Relaxed surfaces of RuIr2O6 (P42/mnm)

Miller indices refer to the conventional cell with roughly a = 4.5 Å, c = 9.4 Å. A slab's termination, or an adsorbate's site, needn't be the most stable one. Unless it was free, the lattice is the bulk crystal's, which may come from another functional.

A (110) slab (16 Ir, 48 O and 8 Ru atoms, net moment 4.9 μB), relaxed in r2SCAN:
72
Lattice="6.3445 0 0 0 9.4414 0 0 0 26.3801" pbc="T T F"
O 0 0 7.221
O 0 3.178 7.226
O 0 6.264 7.226
Ru 0 4.721 8.296
O 1.975 4.721 8.332
O 4.37 4.721 8.332
Ir 0 1.569 8.402
O 1.957 1.561 8.42
O 4.388 1.561 8.42
Ir 0 7.873 8.402
O 1.957 7.88 8.42
O 4.388 7.88 8.42
Ru 3.172 0 8.537
Ir 3.172 3.144 8.492
Ir 3.172 6.297 8.492
O 0 0 9.634
O 0 3.186 9.63
O 0 6.256 9.63
O 3.172 0 10.415
O 3.172 3.154 10.408
O 3.172 6.287 10.408
Ru 0 0 11.574
O 1.215 1.57 11.589
Ir 3.172 1.579 11.627
O 5.13 1.57 11.589
Ir 0 3.147 11.58
O 1.222 4.721 11.59
Ru 3.172 4.721 11.611
O 5.123 4.721 11.59
Ir 0 6.294 11.58
O 1.215 7.871 11.589
Ir 3.172 7.862 11.627
O 5.13 7.871 11.589
O 3.172 3.159 12.843
O 3.172 6.283 12.843
O 3.172 0 12.859
O 0 0 13.521
O 0 3.159 13.537
O 0 6.283 13.537
Ru 3.172 0 14.806
Ir 0 1.579 14.753
O 1.958 1.57 14.791
O 4.387 1.57 14.791
Ir 3.172 3.147 14.8
Ru 0 4.721 14.769
O 1.95 4.721 14.791
O 4.394 4.721 14.791
Ir 3.172 6.294 14.8
Ir 0 7.862 14.753
O 1.958 7.871 14.791
O 4.387 7.871 14.791
O 0 0 15.965
O 0 3.154 15.972
O 0 6.287 15.972
O 3.172 0 16.746
O 3.172 3.186 16.75
O 3.172 6.256 16.75
Ru 0 0 17.844
Ir 0 3.144 17.888
Ir 0 6.297 17.888
O 1.216 1.561 17.96
Ir 3.172 1.569 17.978
O 5.129 1.561 17.96
O 1.198 4.721 18.048
O 5.147 4.721 18.048
O 1.216 7.88 17.96
Ir 3.172 7.873 17.978
O 5.129 7.88 17.96
Ru 3.172 4.721 18.084
O 3.172 0 19.159
O 3.172 3.178 19.154
O 3.172 6.264 19.154

A (103) slab (16 Ir, 48 O and 8 Ru atoms, net moment 0.5 μB), relaxed in r2SCAN:
72
Lattice="4.4862 0 0 0 16.4401 0 0 0 23.7488" pbc="T T F"
O 3.122 1.098 7.276
O 3.594 3.838 7.304
O 3.165 6.581 7.296
O 3.607 9.318 7.276
O 3.135 12.058 7.304
O 3.564 14.801 7.296
Ir 2.346 2.62 8.046
Ru 4.365 5.36 8.029
Ir 2.359 8.108 8.045
Ir 4.383 10.84 8.046
Ru 2.364 13.58 8.029
Ir 4.37 16.328 8.045
O 0.874 1.514 8.794
O 1.365 4.264 8.785
O 0.895 6.995 8.789
O 1.369 9.734 8.794
O 0.878 12.484 8.785
O 1.348 15.215 8.789
O 3.622 0.149 9.84
O 3.095 2.882 9.837
O 3.632 5.61 9.802
O 3.107 8.369 9.84
O 3.634 11.102 9.837
O 3.098 13.831 9.802
Ru 0.019 1.743 10.579
Ir 2.217 4.494 10.582
Ir 0.024 7.223 10.569
Ru 2.224 9.963 10.579
Ir 0.026 12.714 10.582
Ir 2.219 15.443 10.569
O 1.385 0.625 11.377
O 0.844 3.358 11.371
O 1.39 6.11 11.381
O 0.858 8.845 11.377
O 1.399 11.578 11.371
O 0.853 14.33 11.381
O 3.633 1.936 12.368
O 3.087 4.689 12.378
O 3.628 7.421 12.371
O 3.096 10.156 12.368
O 3.642 12.909 12.378
O 3.101 15.641 12.371
Ir 2.267 0.823 13.18
Ir 4.46 3.552 13.167
Ru 2.262 6.303 13.17
Ir 4.462 9.043 13.18
Ir 2.269 11.772 13.167
Ru 4.467 14.523 13.17
O 1.389 2.436 13.946
O 0.852 5.164 13.912
O 1.379 7.898 13.909
O 0.854 10.656 13.946
O 1.391 13.384 13.912
O 0.864 16.118 13.909
O 3.139 1.051 14.96
O 3.608 3.782 14.963
O 3.118 6.532 14.955
O 3.591 9.271 14.96
O 3.122 12.002 14.963
O 3.612 14.752 14.955
Ru 2.122 2.686 15.72
Ir 0.103 5.426 15.703
Ir 2.127 8.158 15.704
Ru 0.121 10.906 15.72
Ir 2.14 13.646 15.703
Ir 0.116 16.378 15.704
O 1.351 4.208 16.445
O 0.892 12.428 16.445
O 0.922 1.465 16.453
O 0.879 6.948 16.473
O 1.321 9.685 16.453
O 1.364 15.169 16.473

A (210) slab (24 Ir, 72 O and 12 Ru atoms, net moment 12.6 μB), relaxed in r2SCAN with the first 48 atoms held:
108
Lattice="9.4414 0 0 0 10.0315 0 0 0 27" pbc="T T F"
O 0 1.389 11.223
O 3.154 1.388 11.228
O 6.287 1.388 11.228
Ru 0 8.025 11.378
Ir 3.143 8.025 11.378
Ir 6.298 8.025 11.378
O 0 4.629 11.534
O 3.154 4.631 11.529
O 6.287 4.631 11.529
O 1.567 9.179 11.763
O 4.721 9.184 11.765
O 7.875 9.179 11.763
Ir 1.577 1.003 12.382
Ru 4.721 1.003 12.382
Ir 7.864 1.003 12.382
O 1.567 2.859 13
O 4.721 2.854 12.998
O 7.875 2.859 13
O 0 7.408 13.229
O 3.154 7.407 13.234
O 6.287 7.407 13.234
Ru 0 4.013 13.385
Ir 3.143 4.013 13.385
Ir 6.298 4.013 13.385
O 0 0.617 13.541
O 3.154 0.618 13.536
O 6.287 0.618 13.536
O 1.567 5.167 13.769
O 4.721 5.172 13.771
O 7.875 5.167 13.769
Ir 1.577 7.022 14.388
Ru 4.721 7.022 14.388
Ir 7.864 7.022 14.388
O 1.567 8.878 15.006
O 4.721 8.873 15.005
O 7.875 8.878 15.006
O 0 3.396 15.235
O 3.154 3.394 15.24
O 6.287 3.394 15.24
Ru 0 0 15.391
Ir 3.143 0 15.391
Ir 6.298 0 15.391
O 0 6.636 15.547
O 3.154 6.637 15.542
O 6.287 6.637 15.542
O 1.567 1.154 15.776
O 4.721 1.159 15.777
O 7.875 1.154 15.776
O 0 9.081 7.249
O 3.182 9.167 7.227
O 6.259 9.167 7.227
Ru 4.721 9.086 8.298
Ir 1.575 9.046 8.383
Ir 7.867 9.046 8.383
O 1.548 0.909 8.821
O 4.721 0.912 8.818
O 7.893 0.909 8.821
O 0 5.402 9.232
O 3.186 5.384 9.247
O 6.255 5.384 9.247
Ru 0 1.975 9.439
Ir 3.14 1.993 9.401
Ir 6.302 1.993 9.401
O 3.168 8.626 9.534
O 6.274 8.626 9.534
O 0 8.679 9.572
O 1.559 3.171 9.741
O 4.721 3.172 9.68
O 7.882 3.171 9.741
Ru 4.721 5.047 10.28
Ir 1.565 5.023 10.361
Ir 7.876 5.023 10.361
O 1.567 6.87 10.99
O 4.721 6.884 10.985
O 7.874 6.87 10.99
Ir 1.576 3.015 16.398
Ru 4.721 3.004 16.404
Ir 7.865 3.015 16.398
O 4.721 4.838 17.082
O 1.558 4.861 17.067
O 7.883 4.861 17.067
O 0 9.411 17.242
O 3.18 9.41 17.241
O 6.261 9.41 17.241
Ru 0 6.057 17.332
Ir 3.144 6.035 17.362
Ir 6.297 6.035 17.362
O 0 2.599 17.547
O 3.156 2.633 17.551
O 6.285 2.633 17.551
O 1.564 7.175 17.803
O 7.877 7.175 17.803
O 4.721 7.125 17.875
Ir 1.567 9.031 18.416
Ir 7.874 9.031 18.416
Ru 4.721 9.003 18.503
O 4.721 0.859 19.028
O 1.558 0.839 19.052
O 7.884 0.839 19.052
Ir 3.144 2.037 19.369
Ir 6.297 2.037 19.369
Ru 0 2.111 19.393
O 0 8.65 19.535
O 3.18 8.666 19.525
O 6.262 8.666 19.525
O 1.528 3.049 19.943
O 7.913 3.049 19.943
O 4.721 3.016 19.97
